Relaxed structures from a DFT study of the reaction Si-OH + NH3 → Si-NH2 + H2O of one molecule with one Si-OH bond in amorphous SiO2 with one OH group to six Si (modelled as Si36O75H6)

They can include metastable forms, forms that only their symmetry keeps from distorting, and reference structures, such as a clean host or a free molecule. Many lattices were held, and may come from another functional. Learned potentials proposed many of the starting structures, and made any amorphous part.

A cell of the film after the reaction, with the volatile product taken out (7 H, 1 N, 74 O and 36 Si atoms), relaxed in r2SCAN+rVV10:
118
Lattice="11.9688 -0.2539 -0.1469 -0.2523 11.9555 0.0988 -0.1467 0.0987 11.6706" pbc="T T T"
Si 11.436 1.62 -0.099
O 3.611 0.868 0.012
O 7.918 3.177 0.019
Si 8.2 4.779 0.214
O 1.047 1.616 0.325
O 5.31 3.32 0.276
Si 0.136 4.693 0.297
Si 5.047 9.148 0.333
O 6.764 5.49 0.462
O 5.002 10.78 0.584
Si 5.289 4.867 0.761
O 10.706 1.201 1.277
O 8.988 8.863 1.276
O 9.187 5.125 1.457
O 11.745 4.35 1.738
N 5.465 8.355 1.744
H 5.764 0.065 2.193
H 4.863 7.656 2.156
O 4.93 4.944 2.316
H 6.271 8.568 2.318
Si 10.986 0.223 2.537
O 5.573 0.959 2.512
Si 10.308 4.596 2.475
O 9.624 11.024 2.641
O 0.214 11.724 2.676
Si 9.252 9.456 2.761
O 3.001 0.363 2.853
O 9.688 3.272 3.18
Si 4.279 1.176 3.462
H 10.474 7.691 3.518
O 10.435 8.661 3.519
O 4.019 2.768 3.595
O 7.846 9.428 3.589
Si 1.528 11.457 3.566
O 10.674 5.648 3.679
Si 4.721 4.232 3.75
O 1.873 9.858 3.76
O 10.825 1.069 3.94
O 6.181 4.136 4.427
Si 10.286 2.505 4.478
O 3.734 5.236 4.542
O 1.176 5.675 4.843
O 4.2 9.812 4.902
O 1.478 0.075 4.952
O 4.517 0.55 4.957
Si 11.596 5.145 4.951
Si 2.696 9.238 5.042
O 11.407 3.525 5.083
Si 7.692 10.09 5.076
O 6.439 11.097 5.125
H 9.361 11.675 5.112
O 2.774 7.641 5.215
H 6.344 3.81 5.324
Si 2.645 6.031 5.4
O 9.032 10.865 5.523
Si 4.896 11.11 5.577
O 9.201 2.228 5.654
O 7.462 8.902 6.142
O 11.103 5.994 6.232
O 2.01 9.892 6.391
Si 1.118 11.266 6.462
O 11.564 10.578 6.563
O 2.82 5.538 6.946
O 7.149 3.181 7.035
O 8.612 6.719 7.032
Si 8.749 2.906 7.067
O 4.654 10.958 7.167
O 9.5 4.295 7.273
Si 9.928 5.831 7.335
O 2.047 3.048 7.423
Si 8.28 8.264 7.371
O 1.887 0.35 7.481
O 4.627 3.639 7.493
O 9.711 8.979 7.58
Si 3.131 4.2 7.817
Si 10.637 10.252 7.838
O 5.741 1.241 7.965
O 11.763 1.588 7.995
Si 5.916 2.83 8.039
Si 1.42 1.747 8.155
H 2.394 9.182 8.211
O 9.76 11.539 8.249
O 9.149 1.984 8.334
Si 5.234 11.666 8.489
Si 10.403 1.036 8.713
O 7.406 8.398 8.721
O 10.535 6.231 8.771
O 6.596 10.911 8.922
O 2.795 9.22 9.091
O -0.316 10.205 9.203
O 3.036 4.493 9.401
O 6.262 3.248 9.556
O 1.995 1.736 9.654
Si 7.053 9.599 9.754
O 4.247 11.65 9.771
O 2.203 6.831 10.095
O 10.671 0.92 10.307
Si 10.098 6.365 10.315
Si 2.357 8.405 10.407
O 8.776 5.455 10.56
O 8.367 10.052 10.589
Si 2.703 5.428 10.675
O 9.759 7.878 10.698
Si 0.149 10.216 10.745
O 5.932 9.048 10.759
O 0.916 8.834 11.021
O 1.201 11.402 10.992
Si 1.977 0.956 11.066
Si 6.351 2.728 11.095
Si 4.796 0.184 11.198
O 6.119 1.136 11.18
O 11.146 3.284 11.177
O 11.334 5.891 11.228
O 3.453 8.705 11.547
Si 9.444 9.247 11.475
O 1.565 4.745 11.627
O 4.016 5.718 11.566
O 10.828 10.092 11.581

A cell of the film after the gas was taken out (6 H, 75 O and 36 Si atoms), relaxed in r2SCAN+rVV10:
117
Lattice="11.9688 -0.2539 -0.1469 -0.2523 11.9555 0.0988 -0.1467 0.0987 11.6706" pbc="T T T"
Si 11.329 1.611 -0.092
O 3.501 0.85 0.028
O 7.797 3.183 0.049
O 0.942 1.614 0.333
O 5.19 3.324 0.269
Si 0.018 4.685 0.319
Si 8.073 4.785 0.256
Si 4.991 9.153 0.31
O 6.639 5.493 0.517
O 4.908 10.77 0.604
Si 5.162 4.86 0.797
O 10.601 1.177 1.282
O 8.874 8.839 1.252
O 9.07 5.122 1.493
O 5.463 8.382 1.637
O 11.629 4.334 1.759
H 6.224 8.661 2.166
H 5.726 0.11 2.262
O 4.798 4.885 2.346
Si 10.882 0.194 2.536
O 5.466 0.997 2.545
Si 10.193 4.576 2.5
O 9.527 10.989 2.623
Si 9.127 9.429 2.74
O 0.115 11.705 2.683
O 2.905 0.337 2.865
O 9.576 3.244 3.189
Si 4.164 1.165 3.495
H 10.309 7.642 3.531
O 10.271 8.611 3.528
O 7.692 9.428 3.532
Si 1.426 11.44 3.579
O 3.873 2.746 3.655
O 10.564 5.617 3.711
Si 4.601 4.204 3.79
O 1.767 9.842 3.777
O 10.706 1.033 3.941
O 6.067 4.084 4.448
Si 10.172 2.47 4.483
O 3.64 5.218 4.596
O 1.073 5.632 4.86
O 4.099 9.777 4.914
O 1.377 0.069 4.962
O 4.407 0.513 4.977
Si 11.495 5.103 4.973
Si 7.581 10.057 5.045
O 11.297 3.482 5.092
Si 2.589 9.217 5.057
O 6.332 11.064 5.139
H 9.25 11.645 5.083
O 2.64 7.625 5.242
H 6.233 3.775 5.35
Si 2.534 6.015 5.426
O 8.933 10.82 5.472
Si 4.788 11.075 5.594
O 9.082 2.191 5.653
O 7.389 8.845 6.091
O 11.009 5.943 6.262
O 1.923 9.891 6.407
Si 1.03 11.262 6.474
O 11.478 10.571 6.579
O 7.034 3.146 7.04
O 2.697 5.545 6.981
O 8.516 6.684 7.044
Si 8.632 2.865 7.069
O 4.553 10.926 7.186
O 9.383 4.252 7.281
Si 8.197 8.239 7.343
O 1.938 3.052 7.438
Si 9.823 5.784 7.353
O 1.798 0.351 7.491
O 4.517 3.653 7.519
O 9.631 8.948 7.55
Si 3.017 4.205 7.843
Si 10.558 10.211 7.847
O 5.583 1.239 7.969
O 11.661 1.566 8.003
Si 5.797 2.822 8.051
Si 1.32 1.745 8.164
O 9.037 1.932 8.327
H 2.305 9.165 8.261
O 9.68 11.494 8.274
Si 5.122 11.661 8.5
Si 10.303 1.004 8.718
O 7.314 8.418 8.682
O 10.42 6.171 8.795
O 6.507 10.937 8.917
O 2.708 9.218 9.139
O 11.566 9.874 9.065
O 2.921 4.492 9.428
O 6.172 3.229 9.563
O 1.901 1.742 9.663
Si 6.966 9.61 9.721
O 4.154 11.629 9.796
O 2.095 6.833 10.13
O 10.565 0.911 10.315
Si 9.978 6.348 10.332
Si 2.279 8.4 10.457
O 8.642 5.469 10.6
O 8.271 10.051 10.574
Si 2.589 5.424 10.705
O 9.661 7.877 10.668
O 5.836 9.047 10.713
Si 0.057 10.199 10.757
O 1.083 11.412 10.973
Si 1.87 0.957 11.071
Si 6.239 2.729 11.109
O 0.85 8.846 11.088
Si 4.693 0.178 11.219
O 6.01 1.136 11.206
O 11.028 3.276 11.195
O 11.207 5.885 11.261
Si 9.344 9.238 11.458
O 1.445 4.74 11.646
O 3.897 5.715 11.599
O 3.397 8.681 11.584
O 10.727 10.08 11.58

A cell of the film with the gas or its products, at a minimum along the reaction's path (9 H, 1 N, 75 O and 36 Si atoms), relaxed in r2SCAN+rVV10:
121
Lattice="12.0737 -0.1073 0.0112 -0.1102 12.2191 0.2477 0.0128 0.2441 11.6212" pbc="T T T"
O 8.103 5.03 0.149
O 5.655 4.066 0.228
Si 4.08 4.391 0.221
O 10.552 4.12 0.26
Si 11.973 3.385 0.373
H 9.15 11.987 0.376
Si 7.356 0.895 0.622
O 5.14 8.475 0.74
O 11.715 1.851 0.76
O 7.697 2.506 0.765
Si 11.195 7.524 0.758
O 2.643 9.261 0.786
O 5.788 0.443 0.893
Si 7.117 3.981 0.93
O 7.752 8.323 0.934
O 10.327 8.747 1.355
O 0.798 4.231 1.515
O 3.454 4.183 1.693
Si 3.997 9.119 1.662
O 3.325 0.59 1.839
H 0.035 5.87 1.894
O 11.733 6.652 2.027
Si 8.847 8.709 2.023
O 10.262 12.013 1.979
Si 11.44 0.951 2.079
O 7.921 0.485 2.215
O 4.511 10.543 2.217
Si 4.689 12.139 2.294
O 0.741 0.316 2.435
Si 2.079 3.98 2.519
O 6.992 4.443 2.468
O 8.47 10.156 2.6
Si 2.163 0.887 2.918
O 3.676 8.152 2.914
Si 8.944 11.665 2.889
O 2.02 2.491 3.113
O 8.848 7.605 3.212
H 0.647 7.718 3.176
O 10.893 1.903 3.275
O 5.321 0.372 3.503
O 1.939 5.051 3.693
O 1.115 8.356 3.748
O 8.773 3.308 4.013
Si 7.27 3.89 3.961
Si 2.658 8.231 4.18
O 2.475 0.193 4.33
O 6.217 2.729 4.306
O 9.451 11.685 4.442
Si 10.201 2.732 4.474
Si 9.438 7.631 4.721
Si 5.667 1.304 4.766
O 11.158 3.983 4.842
O 10.643 6.574 4.867
O 7.063 5.093 5.002
O 9.971 9.128 5.03
O 2.995 9.556 5.039
O 2.957 6.943 5.123
Si 2.217 5.519 5.234
Si 9.44 10.541 5.59
O 6.763 0.551 5.708
O 4.319 1.515 5.651
Si 11.29 5.353 5.698
O 5.389 10.468 5.726
Si 3 0.585 5.801
O 10.006 1.828 5.806
O 8.271 7.281 5.776
O 3.165 4.48 6.012
O 0.779 5.694 5.969
O 7.923 10.43 6.118
Si 7.236 6.124 6.226
Si 3.904 10.062 6.252
O 1.829 1.429 6.523
Si 6.584 11.242 6.481
O 5.817 6.784 6.615
H 2.836 3.94 6.742
O 3.274 11.444 6.846
O 10.356 10.886 6.895
O 10.518 5.232 7.117
H 0.218 10.322 7.13
O 4.137 8.874 7.322
Si 10.11 1.897 7.419
O 7.881 5.337 7.501
O 11.679 2.097 7.794
Si 5.269 7.793 7.763
O 0.932 10.352 7.784
Si 1.156 1.782 7.943
O 9.236 3.125 8.007
Si 9.286 4.749 8.041
O 9.486 0.562 8.099
O 6.41 11.201 8.115
O 6.6 8.601 8.239
Si 9.848 11.226 8.428
O 2.018 3.042 8.515
O 1.272 0.496 8.899
O 4.528 6.889 8.872
O 8.685 10.221 8.914
Si 7.079 9.967 8.966
Si 0.648 11.17 9.153
O 2.288 5.567 9.313
O 11.109 11.075 9.417
O 9.527 5.211 9.56
H 7.375 1.942 9.748
Si 2.083 4.032 9.791
H 6.315 0.704 9.908
Si 3.307 6.714 9.895
O 2.566 8.115 10.136
N 6.641 1.565 10.352
H 5.856 2.219 10.369
O 1.443 10.488 10.357
O 6.596 9.888 10.508
O 0.681 3.851 10.575
O 6.591 7.266 10.661
O 3.334 3.647 10.773
H 7.065 6.511 11.045
Si 9.612 5.438 11.144
Si 1.772 9.118 11.123
O 8.424 0.244 11.344
O 3.817 6.146 11.336
O 10.223 6.898 11.422
O 0.379 8.411 11.519
Si 6.525 8.615 11.537

A cell of the film with the gas or its products, at a minimum along the reaction's path (9 H, 1 N, 75 O and 36 Si atoms), relaxed in r2SCAN+rVV10:
121
Lattice="12.0737 -0.1073 0.0112 -0.1102 12.2191 0.2477 0.0128 0.2441 11.6212" pbc="T T T"
O 7.944 5.019 0.12
O 5.489 4.093 0.248
Si 3.917 4.417 0.232
Si 11.858 3.491 0.449
O 10.369 4.083 0.358
Si 11.071 7.534 0.694
O 4.979 8.552 0.656
O 11.759 1.924 0.832
O 2.452 9.234 0.794
O 7.524 2.526 0.858
Si 6.945 4.018 0.938
O 7.582 8.356 0.934
O 5.599 0.661 1.006
Si 7.199 0.936 0.955
O 10.186 8.767 1.243
O 0.653 4.354 1.593
Si 3.847 9.168 1.613
O 3.304 4.223 1.716
O 3.124 0.67 1.892
H -0.052 5.966 1.928
O 10.148 12.143 1.908
O 11.655 6.76 2.002
Si 8.736 8.716 1.967
Si 11.34 1.019 2.124
O 4.337 10.63 2.087
Si 4.478 12.212 2.313
O 7.827 0.483 2.424
O 6.851 4.533 2.464
O 0.58 0.345 2.588
Si 1.946 4.055 2.572
O 8.407 10.172 2.557
O 3.598 8.238 2.909
Si 8.93 11.654 2.867
Si 2.004 0.963 3.014
O 8.758 7.585 3.131
H 0.568 7.832 3.146
O 10.735 2.003 3.243
O 1.837 2.568 3.169
O 5.141 0.315 3.544
O 1.847 5.131 3.739
O 1.034 8.444 3.748
Si 7.161 3.93 3.932
O 8.717 3.509 3.989
O 6.215 2.653 4.164
Si 2.577 8.313 4.178
O 2.39 0.28 4.407
O 9.544 11.608 4.379
Si 10.077 2.8 4.476
Si 9.324 7.558 4.649
Si 5.616 1.29 4.735
O 10.505 6.477 4.81
O 11.125 3.939 4.944
O 6.839 5.035 5.042
O 9.907 9.032 4.963
O 2.92 9.635 5.04
O 2.867 7.032 5.135
Si 2.122 5.613 5.275
Si 9.437 10.462 5.514
O 6.721 0.518 5.641
O 4.31 1.592 5.654
O 9.777 1.821 5.723
Si 11.2 5.353 5.734
O 8.134 7.227 5.682
O 5.368 10.411 5.678
Si 3.002 0.652 5.85
O 0.676 5.785 5.995
O 7.913 10.422 6.027
O 3.077 4.593 6.069
Si 7.11 6.095 6.221
Si 3.875 10.093 6.239
Si 6.563 11.21 6.409
O 1.869 1.497 6.608
O 5.701 6.771 6.613
H 2.731 3.995 6.743
O 10.355 10.751 6.831
O 3.316 11.497 6.849
H 0.206 10.352 7.082
O 10.428 5.268 7.153
Si 9.968 1.849 7.336
O 4.067 8.9 7.313
O 7.798 5.341 7.492
O 11.563 2.007 7.6
O 0.916 10.426 7.737
Si 5.169 7.788 7.753
O 9.359 0.458 7.916
Si 1.029 1.814 7.94
O 9.149 3.101 7.935
Si 9.189 4.715 8.039
O 6.386 11.156 8.034
O 6.528 8.555 8.22
Si 9.775 11.153 8.312
O 1.76 3.119 8.564
O 1.142 0.54 8.921
O 4.42 6.905 8.87
Si 7.019 9.931 8.904
O 8.635 10.149 8.855
Si 0.58 11.201 9.114
O 2.158 5.625 9.299
O 11.025 11.083 9.342
O 9.424 5.126 9.577
Si 1.898 4.114 9.819
Si 3.195 6.746 9.888
H 10.759 0.473 10.032
O 2.474 8.161 10.106
O 10.386 1.341 10.257
O 1.332 10.518 10.342
O 6.542 9.896 10.456
O 0.501 4.036 10.633
O 6.449 7.274 10.656
H 8.699 0.664 10.798
O 3.126 3.693 10.807
H 6.931 6.519 11.032
H 10.83 1.569 11.088
Si 1.634 9.128 11.086
H 7.254 11.799 11.108
Si 9.472 5.387 11.155
N 7.858 0.352 11.286
O 3.677 6.178 11.34
O 10.103 6.844 11.42
O 0.225 8.41 11.401
Si 6.389 8.636 11.502

A cell of the film after the reaction, with the volatile product taken out (7 H, 1 N, 74 O and 36 Si atoms), relaxed in r2SCAN+rVV10:
118
Lattice="12.0737 -0.1073 0.0112 -0.1102 12.2191 0.2477 0.0128 0.2441 11.6212" pbc="T T T"
O 7.984 5.008 0.119
Si 3.958 4.409 0.239
O 5.532 4.094 0.267
O 10.425 4.103 0.284
Si 11.875 3.42 0.363
O 11.684 1.872 0.739
Si 11.08 7.536 0.705
O 5.005 8.504 0.657
O 7.558 2.504 0.835
O 2.488 9.216 0.808
Si 6.994 4.003 0.941
O 7.609 8.371 0.939
O 5.646 0.628 0.978
Si 7.243 0.917 0.968
O 10.205 8.758 1.295
O 0.691 4.278 1.502
Si 3.886 9.14 1.616
O 3.34 4.211 1.719
O 3.149 0.624 1.849
H 12.02 5.805 1.879
O 10.132 12.097 1.919
O 11.658 6.703 1.981
Si 8.744 8.721 1.997
Si 11.331 0.998 2.055
O 4.397 10.601 2.078
Si 4.51 12.188 2.286
O 0.59 0.335 2.495
O 7.843 0.491 2.453
Si 1.955 4.015 2.526
O 6.929 4.497 2.474
O 8.397 10.171 2.595
O 3.643 8.212 2.912
Si 8.933 11.646 2.913
Si 2.011 0.925 2.955
O 1.867 2.53 3.128
H 0.594 7.763 3.12
O 10.754 1.972 3.217
O 8.752 7.606 3.171
O 5.147 0.32 3.52
O 1.809 5.093 3.691
O 1.059 8.395 3.701
Si 7.168 3.896 3.956
O 8.689 3.375 4.064
O 6.145 2.678 4.183
Si 2.594 8.266 4.159
O 2.363 0.235 4.357
O 9.541 11.616 4.422
Si 10.11 2.745 4.476
Si 5.572 1.293 4.732
Si 9.332 7.584 4.684
O 10.517 6.504 4.805
O 11.106 3.947 4.901
O 6.875 5.043 5.034
O 9.906 9.055 5.032
O 2.917 9.585 5.033
O 2.875 6.973 5.098
Si 2.112 5.561 5.227
O 6.682 0.534 5.646
O 4.248 1.562 5.633
Si 9.426 10.487 5.577
Si 11.2 5.352 5.704
O 8.147 7.236 5.715
O 5.352 10.415 5.679
Si 2.945 0.612 5.813
O 9.92 1.773 5.76
O 3.05 4.508 5.996
O 0.68 5.758 5.968
O 7.893 10.445 6.056
Si 7.116 6.099 6.223
Si 3.86 10.07 6.23
Si 6.533 11.225 6.42
O 1.785 1.428 6.571
O 5.709 6.777 6.619
H 2.737 4 6.755
O 3.275 11.469 6.821
O 10.324 10.815 6.895
O 10.424 5.276 7.122
H 0.192 10.37 7.138
O 4.067 8.889 7.313
Si 10.035 1.882 7.373
O 7.79 5.34 7.496
O 11.6 2.113 7.744
Si 5.183 7.797 7.761
O 0.91 10.447 7.783
O 9.162 3.12 7.926
Si 1.071 1.811 7.958
Si 9.194 4.737 8.022
O 6.351 11.178 8.045
O 9.452 0.536 8.066
O 6.534 8.584 8.223
Si 9.799 11.198 8.406
O 1.908 3.086 8.52
O 4.445 6.918 8.889
Si 7.006 9.965 8.918
O 8.614 10.221 8.902
O 1.151 0.552 8.955
Si 0.581 11.212 9.172
O 2.201 5.599 9.301
O 11.039 11.047 9.421
O 9.437 5.161 9.553
Si 1.968 4.074 9.795
Si 3.216 6.737 9.899
O 2.47 8.138 10.124
O 1.381 10.525 10.37
O 6.533 9.905 10.472
O 0.543 3.931 10.551
O 6.517 7.279 10.64
O 3.179 3.678 10.811
H 6.967 6.513 11.032
H 8.91 0.352 11.073
Si 9.5 5.412 11.132
Si 1.655 9.127 11.105
H 7.354 11.707 11.195
N 7.926 0.317 11.305
O 3.712 6.168 11.345
O 10.103 6.878 11.405
O 0.236 8.433 11.431
Si 6.418 8.628 11.504

A cell of the film after the gas was taken out (6 H, 75 O and 36 Si atoms), relaxed in r2SCAN+rVV10:
117
Lattice="12.0737 -0.1073 0.0112 -0.1102 12.2191 0.2477 0.0128 0.2441 11.6212" pbc="T T T"
O 8.082 4.985 0.129
Si 4.048 4.406 0.241
O 5.623 4.095 0.271
O 10.52 4.086 0.292
Si 11.972 3.406 0.366
O 11.775 1.855 0.738
Si 11.178 7.517 0.713
O 5.105 8.462 0.686
O 7.623 2.486 0.841
O 2.588 9.191 0.818
O 5.768 0.578 0.975
Si 7.351 0.9 1.008
Si 7.079 3.995 0.95
O 7.706 8.347 0.952
O 10.304 8.739 1.306
O 0.786 4.259 1.51
Si 3.983 9.109 1.631
O 3.435 4.202 1.722
O 3.263 0.606 1.849
H 0.047 5.893 1.873
O 10.232 12.077 1.919
O 11.756 6.684 1.988
Si 8.841 8.697 2.005
Si 11.435 0.982 2.057
O 4.491 10.571 2.097
Si 4.618 12.157 2.288
O 0.696 0.318 2.487
O 7.96 0.461 2.472
Si 2.053 4 2.531
O 7.021 4.482 2.484
O 8.505 10.15 2.608
O 3.73 8.184 2.927
Si 9.052 11.615 2.938
Si 2.119 0.906 2.951
O 1.97 2.51 3.123
H 0.687 7.746 3.139
O 10.85 1.947 3.223
O 8.854 7.588 3.185
O 5.261 0.305 3.516
O 1.906 5.073 3.7
O 1.15 8.375 3.725
Si 7.265 3.883 3.966
O 8.787 3.359 4.063
O 6.246 2.661 4.187
Si 2.687 8.246 4.176
O 2.463 0.218 4.355
O 9.669 11.588 4.439
Si 10.206 2.725 4.481
Si 5.675 1.274 4.736
Si 9.434 7.564 4.697
O 10.619 6.482 4.813
O 11.203 3.924 4.908
O 6.973 5.025 5.049
O 3.017 9.567 5.043
O 2.969 6.952 5.116
O 10.009 9.033 5.055
Si 2.211 5.538 5.238
O 4.347 1.539 5.631
Si 9.531 10.465 5.602
O 6.787 0.522 5.653
Si 11.298 5.329 5.713
O 8.249 7.216 5.728
O 5.448 10.412 5.698
Si 3.04 0.595 5.814
O 10.012 1.753 5.765
O 3.149 4.48 5.998
O 0.778 5.729 5.981
O 7.992 10.437 6.061
Si 7.213 6.085 6.237
Si 3.955 10.057 6.242
Si 6.635 11.216 6.439
O 1.883 1.417 6.57
O 5.811 6.769 6.635
H 2.84 3.978 6.763
O 3.358 11.453 6.829
O 10.42 10.795 6.924
O 10.52 5.257 7.129
H 0.28 10.343 7.168
O 4.161 8.876 7.324
Si 10.13 1.865 7.378
O 7.885 5.324 7.509
O 11.696 2.095 7.744
Si 5.288 7.795 7.776
O 0.999 10.42 7.812
O 9.258 3.104 7.929
Si 1.168 1.797 7.959
Si 9.29 4.72 8.031
O 9.544 0.524 8.079
O 6.457 11.182 8.063
O 6.631 8.594 8.229
Si 9.888 11.186 8.433
O 2.002 3.076 8.521
O 4.545 6.912 8.9
O 8.707 10.209 8.928
O 1.252 0.54 8.958
Si 7.095 9.97 8.955
Si 0.674 11.201 9.192
O 2.296 5.591 9.3
O 11.133 11.049 9.447
O 9.536 5.141 9.562
Si 2.063 4.066 9.795
Si 3.309 6.732 9.9
O 2.561 8.133 10.121
O 1.471 10.52 10.397
O 6.598 9.88 10.489
O 0.64 3.921 10.555
O 6.617 7.261 10.652
O 3.275 3.671 10.812
H 7.063 6.495 11.047
Si 9.596 5.395 11.14
Si 1.751 9.114 11.115
H 9.018 0.339 11.339
O 3.794 6.163 11.35
O 8.057 0.316 11.425
O 10.199 6.86 11.415
O 0.334 8.415 11.438
Si 6.512 8.613 11.515
